Relaxed structures from a DFT study of an adlayer of (CH3)3CN on Si-terminated tetragonal MoSi2(112)

They can include metastable forms and reference structures, such as a clean host or a free molecule. Learned potentials proposed many of the starting structures, and made any amorphous part.

A slab (C24H54Mo32N6Si80), relaxed in rev-vdW-DF2 with the first 64 atoms held:
196
Lattice="12.8556 0 0 -0.0108 12.8556 0 0 0 27.5" pbc="T T F"
Si 0.033 0.033 6
Si 6.461 0.033 6
Si 3.244 3.247 6
Si 9.672 3.247 6
Si 0.028 6.461 6
Si 6.456 6.461 6
Si 3.239 9.675 6
Si 9.667 9.675 6
Si 4.03 0.817 6.673
Si 10.458 0.817 6.673
Si 0.814 4.031 6.673
Si 7.242 4.031 6.673
Si 4.025 7.245 6.673
Si 10.453 7.245 6.673
Si 0.808 10.459 6.673
Si 7.236 10.459 6.673
Mo 1.63 1.631 7.321
Mo 8.058 1.631 7.321
Mo 4.841 4.845 7.321
Mo 11.269 4.845 7.321
Mo 1.624 8.059 7.321
Mo 8.052 8.059 7.321
Mo 4.836 11.273 7.321
Mo 11.263 11.273 7.321
Si 5.657 2.445 7.968
Si 12.085 2.445 7.968
Si 2.44 5.659 7.968
Si 8.868 5.659 7.968
Si 5.652 8.873 7.968
Si 12.079 8.873 7.968
Si 2.435 12.087 7.968
Si 8.863 12.087 7.968
Si 0.015 0.015 8.641
Si 6.443 0.015 8.641
Si 3.226 3.229 8.641
Si 9.654 3.229 8.641
Si 0.01 6.443 8.641
Si 6.438 6.443 8.641
Si 3.221 9.657 8.641
Si 9.649 9.657 8.641
Mo 4.042 0.829 9.289
Mo 10.47 0.829 9.289
Mo 0.826 4.043 9.289
Mo 7.253 4.043 9.289
Mo 4.037 7.257 9.289
Mo 10.465 7.257 9.289
Mo 0.82 10.471 9.289
Mo 7.248 10.471 9.289
Si 1.642 1.643 9.937
Si 8.069 1.643 9.937
Si 4.853 4.857 9.937
Si 11.281 4.857 9.937
Si 1.636 8.071 9.937
Si 8.064 8.071 9.937
Si 4.847 11.285 9.937
Si 11.275 11.285 9.937
Si 5.639 2.427 10.609
Si 12.066 2.427 10.609
Si 2.422 5.641 10.609
Si 8.85 5.641 10.609
Si 5.633 8.855 10.609
Si 12.061 8.855 10.609
Si 2.417 12.069 10.609
Si 8.845 12.069 10.609
Mo 0.025 0.021 11.313
Mo 6.438 0.011 11.286
Mo 3.238 3.229 11.33
Mo 9.652 3.23 11.283
Mo 0.019 6.449 11.313
Mo 6.433 6.438 11.286
Mo 3.232 9.657 11.33
Mo 9.647 9.657 11.284
Si 7.265 4.007 11.828
Si 7.26 10.435 11.827
Si 4.022 0.819 11.863
Si 10.437 0.81 11.87
Si 0.8 4.048 11.904
Si 4.017 7.247 11.86
Si 10.432 7.237 11.873
Si 0.794 10.476 11.903
Si 4.808 4.808 12.609
Si 4.802 11.237 12.609
Si 1.62 1.596 12.684
Si 8.051 1.596 12.661
Si 11.23 4.85 12.693
Si 1.614 8.023 12.684
Si 8.047 8.024 12.659
Si 11.223 11.277 12.691
Mo 12.053 2.456 13.131
Mo 8.813 5.634 13.135
Mo 12.046 8.883 13.131
Mo 8.806 12.062 13.135
Mo 5.668 2.398 13.193
Mo 2.435 5.632 13.216
Mo 5.664 8.826 13.19
Mo 2.429 12.06 13.218
Si 6.491 0.034 13.896
Si 12.659 0.109 13.902
Si 9.739 3.023 13.866
Si 3.134 3.305 13.95
Si 6.488 6.463 13.897
Si 12.651 6.537 13.905
Si 9.734 9.45 13.868
Si 3.126 9.732 13.945
Si 7.087 4.133 14.239
Si 7.083 10.559 14.238
Si 4.194 0.595 14.31
Si 4.192 7.023 14.304
Si 10.378 0.763 14.411
Si 0.837 3.817 14.422
Si 10.37 7.191 14.421
Si 0.829 10.246 14.42
N 8.767 4.1 14.93
N 8.759 10.527 14.933
N 4.187 2.283 15.026
N 0.814 5.554 15.029
N 4.187 8.713 15.015
N 0.8 11.98 15.032
H 4.788 4.688 16.031
H 4.752 11.126 15.981
H 10.94 11.674 16.085
H 0.561 1.565 16.238
H 10.91 5.307 16.154
H 2.919 6.803 16.235
H 0.673 8.009 16.231
H 2.843 0.473 16.264
H 11.076 3.534 16.29
H 6.259 3.751 16.31
H 11.054 9.907 16.325
H 6.241 10.233 16.302
C 9.035 4.241 16.408
C 9.037 10.678 16.409
H 6.265 1.317 16.485
C 4.474 2.568 16.494
H 2.985 5.052 16.461
C 1.01 5.869 16.52
H 8.686 6.378 16.498
H 6.287 7.791 16.486
C 4.477 9.012 16.478
H 2.994 11.579 16.479
C 0.976 12.296 16.527
H 8.724 12.823 16.492
C 5.225 3.886 16.641
C 5.199 10.347 16.614
C 10.523 10.818 16.637
H 2.308 2.912 16.669
C 10.516 4.409 16.651
H 9.119 8.528 16.712
H 2.362 9.524 16.668
H 12.017 0.624 16.806
H 9.245 2.109 16.756
H 7.225 5.434 16.85
C 2.493 5.967 16.793
H 12.088 7.12 16.78
H 7.249 11.9 16.841
C 2.45 12.464 16.809
C 0.252 0.734 16.891
H 0.212 3.837 16.931
C 0.326 7.19 16.88
H 0.167 10.261 16.919
H 7.584 2.68 16.987
C 8.313 5.464 16.984
C 8.337 11.916 16.979
H 4.823 0.489 17.111
C 5.349 1.452 17.078
C 8.633 2.945 17.13
H 4.854 6.942 17.106
C 5.365 7.913 17.072
H 7.536 9.224 17.12
C 8.611 9.402 17.152
C 3.165 2.681 17.315
C 3.168 9.112 17.286
C 0.48 4.757 17.467
C 0.488 11.157 17.466
H 5.258 4.201 17.696
H 10.671 4.497 17.734
H 2.836 8.148 17.67
H 5.208 10.685 17.663
H 10.689 10.967 17.711
H 0.488 1.002 17.934
H 2.937 1.762 17.86
H 2.686 6.107 17.869
H 0.557 7.448 17.926
H 2.622 12.605 17.888
H 12.458 5.101 18.019
H 5.634 1.714 18.11
H 3.253 3.48 18.061
H 8.52 5.533 18.064
H 5.639 8.183 18.105
H 1.289 10.852 18.149
H 12.507 11.496 18.084
H 8.541 11.983 18.06
H 8.816 3.05 18.211
H 1.244 4.491 18.208
H 8.909 9.475 18.211
H 3.311 9.774 18.152

A slab (C24H54Mo32N6Si80), relaxed in rev-vdW-DF2 with the first 64 atoms held:
196
Lattice="12.8556 0 0 -0.0108 12.8556 0 0 0 27.5" pbc="T T F"
Si 0.033 0.033 6
Si 6.461 0.033 6
Si 3.244 3.247 6
Si 9.672 3.247 6
Si 0.028 6.461 6
Si 6.456 6.461 6
Si 3.239 9.675 6
Si 9.667 9.675 6
Si 4.03 0.817 6.673
Si 10.458 0.817 6.673
Si 0.814 4.031 6.673
Si 7.242 4.031 6.673
Si 4.025 7.245 6.673
Si 10.453 7.245 6.673
Si 0.808 10.459 6.673
Si 7.236 10.459 6.673
Mo 1.63 1.631 7.321
Mo 8.058 1.631 7.321
Mo 4.841 4.845 7.321
Mo 11.269 4.845 7.321
Mo 1.624 8.059 7.321
Mo 8.052 8.059 7.321
Mo 4.836 11.273 7.321
Mo 11.263 11.273 7.321
Si 5.657 2.445 7.968
Si 12.085 2.445 7.968
Si 2.44 5.659 7.968
Si 8.868 5.659 7.968
Si 5.652 8.873 7.968
Si 12.079 8.873 7.968
Si 2.435 12.087 7.968
Si 8.863 12.087 7.968
Si 0.015 0.015 8.641
Si 6.443 0.015 8.641
Si 3.226 3.229 8.641
Si 9.654 3.229 8.641
Si 0.01 6.443 8.641
Si 6.438 6.443 8.641
Si 3.221 9.657 8.641
Si 9.649 9.657 8.641
Mo 4.042 0.829 9.289
Mo 10.47 0.829 9.289
Mo 0.826 4.043 9.289
Mo 7.253 4.043 9.289
Mo 4.037 7.257 9.289
Mo 10.465 7.257 9.289
Mo 0.82 10.471 9.289
Mo 7.248 10.471 9.289
Si 1.642 1.643 9.937
Si 8.069 1.643 9.937
Si 4.853 4.857 9.937
Si 11.281 4.857 9.937
Si 1.636 8.071 9.937
Si 8.064 8.071 9.937
Si 4.847 11.285 9.937
Si 11.275 11.285 9.937
Si 5.639 2.427 10.609
Si 12.066 2.427 10.609
Si 2.422 5.641 10.609
Si 8.85 5.641 10.609
Si 5.633 8.855 10.609
Si 12.061 8.855 10.609
Si 2.417 12.069 10.609
Si 8.845 12.069 10.609
Mo 0.035 0.03 11.302
Mo 6.438 0.017 11.286
Mo 3.243 3.232 11.341
Mo 9.65 3.211 11.291
Mo 0.015 6.442 11.307
Mo 6.435 6.438 11.272
Mo 3.228 9.654 11.329
Mo 9.649 9.677 11.295
Si 10.426 0.829 11.817
Si 7.241 4.025 11.832
Si 7.256 10.437 11.831
Si 4.032 0.826 11.865
Si 0.814 4.039 11.915
Si 4.032 7.233 11.874
Si 10.432 7.254 11.866
Si 0.799 10.472 11.897
Si 8.035 1.605 12.589
Si 4.846 4.803 12.65
Si 11.236 4.851 12.591
Si 4.804 11.228 12.61
Si 1.625 1.599 12.678
Si 1.621 8.023 12.672
Si 8.039 8.029 12.698
Si 11.252 11.302 12.734
Mo 8.822 5.584 13.099
Mo 12.036 8.89 13.124
Mo 5.689 2.414 13.213
Mo 12.025 2.426 13.161
Mo 2.434 5.639 13.209
Mo 5.676 8.824 13.18
Mo 2.445 12.054 13.23
Mo 8.788 12.108 13.159
Si 6.48 0.034 13.881
Si 12.796 0.069 13.9
Si 6.514 6.42 13.882
Si 12.626 6.561 13.851
Si 9.728 9.456 13.885
Si 3.126 3.331 13.963
Si 9.874 3.419 14.043
Si 3.178 9.708 13.958
Si 10.526 0.654 14.238
Si 7.079 10.556 14.25
Si 4.19 0.617 14.31
Si 4.228 6.972 14.331
Si 0.831 3.804 14.427
Si 7.436 3.851 14.376
Si 10.307 7.188 14.396
Si 0.88 10.199 14.404
N 0.804 5.586 14.944
N 8.76 10.55 14.941
N 4.186 2.305 15.02
N 4.239 8.668 15.022
N 0.871 11.908 15.058
N 8.792 3.377 15.486
H 4.58 4.717 16.031
H 4.793 11.056 15.994
H 10.95 11.725 16.017
H 0.968 8.066 16.067
H 2.97 0.324 16.302
H 0.652 1.473 16.25
H 6.162 3.974 16.262
H 11.085 9.976 16.324
H 8.713 0.002 16.429
H 6.389 1.51 16.417
H 11.251 2.986 16.392
C 0.865 5.918 16.43
H 2.983 6.336 16.418
H 6.414 7.756 16.427
H 6.295 10.208 16.361
C 9.058 10.722 16.41
C 4.495 2.584 16.482
H 12.208 7.49 16.537
C 4.565 8.932 16.478
H 3.051 11.427 16.503
C 1.062 12.204 16.549
C 5.126 3.97 16.624
H 9.876 5.509 16.619
C 5.241 10.289 16.64
C 10.546 10.89 16.611
H 2.561 4.652 16.666
H 11.772 5.045 16.749
C 0.431 7.356 16.709
H 9.117 8.56 16.717
H 12.121 0.525 16.827
H 2.303 2.667 16.769
H 2.489 9.495 16.802
C 2.539 12.327 16.84
H 5 0.506 16.905
C 0.352 0.645 16.911
C 9.168 3.45 16.93
C 2.274 5.67 16.921
H 0.184 10.193 16.903
H 7.259 11.92 16.855
C 5.452 1.507 16.989
H 10.316 1.629 17.033
H 5 6.859 17.036
C 5.494 7.842 17.025
C 8.351 11.96 16.962
C 10.492 2.712 17.134
H 0.261 3.942 17.136
C 12.775 4.987 17.184
H 7.59 9.296 17.248
C 8.668 9.451 17.187
C 9.242 4.941 17.313
H 8.235 5.386 17.253
C 3.277 8.931 17.308
C 3.215 2.539 17.365
H 2.91 7.919 17.475
C 0.546 11.061 17.469
H 8.051 1.729 17.68
H 5.141 4.286 17.679
H 5.207 10.628 17.688
H 10.728 11.087 17.675
H 0.64 7.602 17.762
H 3.136 1.591 17.901
C 8.184 2.793 17.901
H 7.211 3.292 17.903
H 2.714 12.453 17.92
H 0.583 0.923 17.953
H 2.345 5.799 18.014
H 8.583 12.067 18.034
H 5.677 1.678 18.052
H 10.888 2.902 18.144
H 3.243 3.329 18.125
H 5.77 8.086 18.064
H 1.345 10.708 18.133
H 12.587 11.413 18.109
H 12.712 5.282 18.244
H 9.052 9.524 18.218
H 9.619 5.067 18.341
H 3.46 9.388 18.293
H 8.601 2.879 18.918

A slab (C28H63Mo32N7Si80), relaxed in rev-vdW-DF2 with the first 64 atoms held:
210
Lattice="12.8556 0 0 -0.0108 12.8556 0 0 0 27.5" pbc="T T F"
Si 0.033 0.033 6
Si 6.461 0.033 6
Si 3.244 3.247 6
Si 9.672 3.247 6
Si 0.028 6.461 6
Si 6.456 6.461 6
Si 3.239 9.675 6
Si 9.667 9.675 6
Si 4.03 0.817 6.673
Si 10.458 0.817 6.673
Si 0.814 4.031 6.673
Si 7.242 4.031 6.673
Si 4.025 7.245 6.673
Si 10.453 7.245 6.673
Si 0.808 10.459 6.673
Si 7.236 10.459 6.673
Mo 1.63 1.631 7.321
Mo 8.058 1.631 7.321
Mo 4.841 4.845 7.321
Mo 11.269 4.845 7.321
Mo 1.624 8.059 7.321
Mo 8.052 8.059 7.321
Mo 4.836 11.273 7.321
Mo 11.263 11.273 7.321
Si 5.657 2.445 7.968
Si 12.085 2.445 7.968
Si 2.44 5.659 7.968
Si 8.868 5.659 7.968
Si 5.652 8.873 7.968
Si 12.079 8.873 7.968
Si 2.435 12.087 7.968
Si 8.863 12.087 7.968
Si 0.015 0.015 8.641
Si 6.443 0.015 8.641
Si 3.226 3.229 8.641
Si 9.654 3.229 8.641
Si 0.01 6.443 8.641
Si 6.438 6.443 8.641
Si 3.221 9.657 8.641
Si 9.649 9.657 8.641
Mo 4.042 0.829 9.289
Mo 10.47 0.829 9.289
Mo 0.826 4.043 9.289
Mo 7.253 4.043 9.289
Mo 4.037 7.257 9.289
Mo 10.465 7.257 9.289
Mo 0.82 10.471 9.289
Mo 7.248 10.471 9.289
Si 1.642 1.643 9.937
Si 8.069 1.643 9.937
Si 4.853 4.857 9.937
Si 11.281 4.857 9.937
Si 1.636 8.071 9.937
Si 8.064 8.071 9.937
Si 4.847 11.285 9.937
Si 11.275 11.285 9.937
Si 5.639 2.427 10.609
Si 12.066 2.427 10.609
Si 2.422 5.641 10.609
Si 8.85 5.641 10.609
Si 5.633 8.855 10.609
Si 12.061 8.855 10.609
Si 2.417 12.069 10.609
Si 8.845 12.069 10.609
Mo 0.028 0.016 11.3
Mo 6.436 0.018 11.27
Mo 3.243 3.224 11.328
Mo 9.65 3.24 11.277
Mo 0.012 6.446 11.316
Mo 6.447 6.439 11.297
Mo 3.223 9.655 11.333
Mo 9.65 9.66 11.293
Si 10.438 0.796 11.811
Si 7.278 4.034 11.839
Si 7.264 10.424 11.809
Si 4.021 0.816 11.858
Si 0.796 4.053 11.89
Si 4.015 7.249 11.854
Si 10.436 7.246 11.915
Si 0.779 10.461 11.911
Si 8.035 1.594 12.628
Si 4.811 4.812 12.602
Si 4.792 11.232 12.598
Si 1.622 1.59 12.664
Si 11.249 4.855 12.729
Si 1.595 8.016 12.682
Si 8.063 8.039 12.708
Si 11.216 11.261 12.688
Mo 12.059 2.439 13.115
Mo 12.042 8.893 13.145
Mo 8.79 12.076 13.111
Mo 5.663 2.396 13.193
Mo 2.441 5.628 13.188
Mo 5.659 8.824 13.174
Mo 2.423 12.059 13.212
Mo 8.851 5.655 13.252
Si 9.737 3.036 13.793
Si 6.458 0.029 13.853
Si 12.703 0.089 13.864
Si 6.5 6.472 13.92
Si 9.709 9.395 13.949
Si 3.161 3.305 13.953
Si 12.567 6.54 13.965
Si 3.108 9.728 13.959
Si 7.06 4.128 14.242
Si 7.047 10.573 14.201
Si 4.169 0.583 14.305
Si 10.426 0.755 14.253
Si 4.19 7.028 14.286
Si 0.873 3.8 14.376
Si 0.829 10.229 14.424
N 8.741 4.017 14.902
N 0.909 5.548 14.939
N 8.719 10.62 14.874
N 4.174 2.25 15.04
N 4.202 8.714 15
N 0.793 11.959 15.026
Si 10.227 7.237 15.121
H 10.862 11.865 15.814
H 4.509 11.137 15.92
H 8.443 0.223 15.975
H 11.029 3.314 16.047
H 1.19 7.957 16.088
H 0.442 1.527 16.222
H 4.969 4.551 16.174
H 3.257 6.545 16.246
H 6.121 10.496 16.152
H 2.788 0.424 16.309
H 7.72 2.122 16.285
H 3.098 4.795 16.252
C 8.94 11.005 16.315
H 6.162 1.104 16.44
C 8.974 3.912 16.387
H 10.793 5.048 16.439
C 1.221 5.824 16.406
H 6.51 8.018 16.353
C 4.564 9.026 16.442
H 10.915 10.183 16.388
C 4.455 2.445 16.53
H 6.33 3.453 16.464
C 5.099 10.446 16.536
C 10.424 11.154 16.528
C 0.9 12.267 16.525
H 2.898 11.537 16.619
H 9.4 1.823 16.737
H 2.262 2.448 16.727
C 10.455 4.028 16.656
C 2.704 5.711 16.688
H 12.49 7.29 16.66
H 7.126 12.139 16.726
C 8.212 12.283 16.69
H 11.913 0.57 16.782
C 5.305 3.683 16.756
H 7.182 5.133 16.77
C 0.727 7.215 16.756
N 10.323 7.352 16.756
H 12.788 10.294 16.821
C 0.145 0.692 16.876
C 8.559 2.518 16.864
H 0.81 3.752 16.95
H 8.723 5.978 16.92
H 8.908 8.955 16.941
H 2.471 9.445 16.876
C 2.356 12.447 16.875
H 5.191 6.999 16.979
C 5.596 8.023 16.964
H 4.701 0.326 17.083
C 5.273 1.261 17.057
C 8.219 5.025 17.104
H 7.353 9.787 17.163
C 8.433 9.9 17.217
C 0.553 4.766 17.287
H 12.334 4.869 17.261
C 3.149 2.558 17.359
C 3.33 8.962 17.352
C 0.409 11.089 17.407
H 10.617 11.516 17.545
H 3.054 7.937 17.599
H 5.125 10.8 17.578
H 10.653 3.787 17.711
H 8.537 12.598 17.694
H 5.321 3.95 17.825
H 2.891 5.714 17.774
H 0.998 7.463 17.793
H 0.366 0.97 17.919
H 8.287 2.529 17.931
H 3.083 3.521 17.87
H 5.864 8.285 18
H 1.245 10.634 17.953
H 2.471 12.633 17.954
H 5.603 1.483 18.085
H 3.111 1.784 18.134
H 8.205 4.827 18.186
C 10.332 7.47 18.221
H 8.092 7.61 18.156
H 12.542 11.429 18.159
H 0.886 4.869 18.331
H 12.116 8.736 18.294
H 3.543 9.482 18.299
H 8.672 10.139 18.262
H 10.606 9.655 18.419
H 12.128 6.306 18.744
C 11.099 8.728 18.702
H 10.618 5.347 18.759
C 8.898 7.485 18.881
C 11.06 6.324 18.968
H 8.709 6.546 19.419
H 8.825 8.299 19.617
H 11.174 8.712 19.802
H 10.953 6.508 20.048

A slab (C28H63Mo32N7Si80), relaxed in rev-vdW-DF2 with the first 64 atoms held:
210
Lattice="12.8556 0 0 -0.0108 12.8556 0 0 0 27.5" pbc="T T F"
Si 0.033 0.033 6
Si 6.461 0.033 6
Si 3.244 3.247 6
Si 9.672 3.247 6
Si 0.028 6.461 6
Si 6.456 6.461 6
Si 3.239 9.675 6
Si 9.667 9.675 6
Si 4.03 0.817 6.673
Si 10.458 0.817 6.673
Si 0.814 4.031 6.673
Si 7.242 4.031 6.673
Si 4.025 7.245 6.673
Si 10.453 7.245 6.673
Si 0.808 10.459 6.673
Si 7.236 10.459 6.673
Mo 1.63 1.631 7.321
Mo 8.058 1.631 7.321
Mo 4.841 4.845 7.321
Mo 11.269 4.845 7.321
Mo 1.624 8.059 7.321
Mo 8.052 8.059 7.321
Mo 4.836 11.273 7.321
Mo 11.263 11.273 7.321
Si 5.657 2.445 7.968
Si 12.085 2.445 7.968
Si 2.44 5.659 7.968
Si 8.868 5.659 7.968
Si 5.652 8.873 7.968
Si 12.079 8.873 7.968
Si 2.435 12.087 7.968
Si 8.863 12.087 7.968
Si 0.015 0.015 8.641
Si 6.443 0.015 8.641
Si 3.226 3.229 8.641
Si 9.654 3.229 8.641
Si 0.01 6.443 8.641
Si 6.438 6.443 8.641
Si 3.221 9.657 8.641
Si 9.649 9.657 8.641
Mo 4.042 0.829 9.289
Mo 10.47 0.829 9.289
Mo 0.826 4.043 9.289
Mo 7.253 4.043 9.289
Mo 4.037 7.257 9.289
Mo 10.465 7.257 9.289
Mo 0.82 10.471 9.289
Mo 7.248 10.471 9.289
Si 1.642 1.643 9.937
Si 8.069 1.643 9.937
Si 4.853 4.857 9.937
Si 11.281 4.857 9.937
Si 1.636 8.071 9.937
Si 8.064 8.071 9.937
Si 4.847 11.285 9.937
Si 11.275 11.285 9.937
Si 5.639 2.427 10.609
Si 12.066 2.427 10.609
Si 2.422 5.641 10.609
Si 8.85 5.641 10.609
Si 5.633 8.855 10.609
Si 12.061 8.855 10.609
Si 2.417 12.069 10.609
Si 8.845 12.069 10.609
Mo 9.651 9.655 11.241
Mo 0.023 0.014 11.292
Mo 6.444 0.01 11.323
Mo 3.235 3.224 11.327
Mo 9.658 3.247 11.301
Mo 6.44 6.443 11.289
Mo 0.014 6.45 11.309
Mo 3.225 9.661 11.325
Si 10.435 0.797 11.791
Si 7.227 10.458 11.848
Si 4.04 0.802 11.895
Si 7.285 4.026 11.852
Si 0.783 4.058 11.885
Si 10.445 7.248 11.899
Si 4.013 7.258 11.86
Si 0.785 10.455 11.907
Si 1.615 1.603 12.645
Si 4.801 4.805 12.598
Si 8.055 8.017 12.592
Si 11.231 11.253 12.626
Si 8.053 1.607 12.713
Si 11.228 4.867 12.726
Si 1.597 8.035 12.669
Si 4.823 11.23 12.667
Mo 12.033 2.457 13.115
Mo 12.022 8.874 13.142
Mo 8.87 11.998 13.117
Mo 5.683 2.402 13.209
Mo 2.422 5.637 13.19
Mo 8.836 5.7 13.242
Mo 5.657 8.829 13.179
Mo 2.395 12.073 13.193
Si 12.703 0.127 13.811
Si 9.695 9.653 13.782
Si 9.713 3.102 13.898
Si 3.141 3.305 13.927
Si 6.49 6.492 13.899
Si 12.652 6.562 13.914
Si 3.067 9.725 13.925
Si 6.441 0.073 13.983
Si 10.366 0.825 14.2
Si 7.042 4.165 14.259
Si 4.18 7.014 14.294
Si 7.439 10.157 14.295
Si 4.152 0.554 14.372
Si 0.86 3.797 14.367
Si 0.803 10.252 14.415
N 4.156 2.27 15.017
N 8.692 4.116 14.995
N 0.862 5.526 14.968
Si 10.172 7.546 14.969
N 4.147 8.699 14.966
N 7.502 11.844 15.004
N 0.799 12.016 14.967
H 10.133 11.501 15.734
H 3.938 11.088 15.798
H 8.023 1.296 15.927
H 5.665 10.818 15.854
H 4.834 4.657 15.974
H 0.685 1.651 16.099
H 10.948 3.785 16.091
H 1.065 7.949 16.12
H 3.17 6.538 16.235
H 3.012 4.794 16.323
H 10.828 5.562 16.254
H 6.557 8.455 16.344
H 6.214 3.652 16.423
C 8.941 4.447 16.446
C 1.139 5.813 16.444
H 8.361 6.571 16.364
C 4.461 9.099 16.391
H 9.269 10.108 16.423
C 4.731 10.587 16.363
C 8.133 12.013 16.376
H 9.6 0.763 16.532
H 11.975 0.929 16.508
C 4.389 2.56 16.487
C 9.407 11.197 16.499
C 0.76 12.349 16.456
H 2.874 12.796 16.503
C 8.513 0.605 16.627
H 6.173 1.338 16.552
C 10.437 4.608 16.618
H 7.014 5.435 16.579
N 10.241 7.853 16.575
H 11.766 11.252 16.63
C 0.198 0.887 16.72
H 2.252 3.021 16.65
C 5.165 3.86 16.652
C 2.624 5.725 16.721
H 12.38 7.262 16.675
C 8.061 5.633 16.837
C 0.616 7.195 16.783
H 0.356 3.79 16.891
H 5.418 7.22 16.936
C 5.641 8.3 16.934
H 2.339 9.237 16.915
H 4.712 0.496 17.125
C 5.24 1.459 17.11
H 0.335 10.322 17.108
H 2.441 11.171 17.054
C 12.73 11.32 17.136
C 2.136 12.215 17.068
C 3.059 2.601 17.257
H 7.606 2.895 17.302
H 9.358 2.548 17.4
C 8.597 3.329 17.438
C 0.478 4.77 17.373
C 3.28 8.884 17.352
H 4.749 10.996 17.378
H 6.946 10.527 17.483
H 9.823 11.42 17.491
H 2.753 1.6 17.561
H 3.156 7.842 17.643
C 7.241 11.576 17.551
H 6.349 12.198 17.648
H 8.24 0.88 17.651
H 5.121 4.224 17.691
H 10.679 4.505 17.677
H 12.354 5.107 17.69
H 0.344 1.145 17.781
H 2.822 5.766 17.804
H 0.878 7.441 17.824
H 8.088 5.766 17.924
C 10.153 7.998 18.023
H 5.835 8.599 17.975
H 8.437 9.353 17.995
H 10.923 10.035 18.073
H 2.123 12.545 18.119
H 5.484 1.728 18.152
H 3.162 3.208 18.168
H 12.567 11.59 18.192
H 1.084 4.625 18.279
H 7.988 7.669 18.282
H 12.168 8.801 18.325
H 3.469 9.458 18.272
H 8.634 3.76 18.451
C 8.743 8.431 18.488
C 11.13 9.076 18.538
H 7.833 11.695 18.471
H 9.825 5.918 18.743
H 11.537 6.422 18.696
C 10.511 6.756 18.883
H 8.751 8.617 19.575
H 11.025 9.194 19.629
H 10.454 7.05 19.942
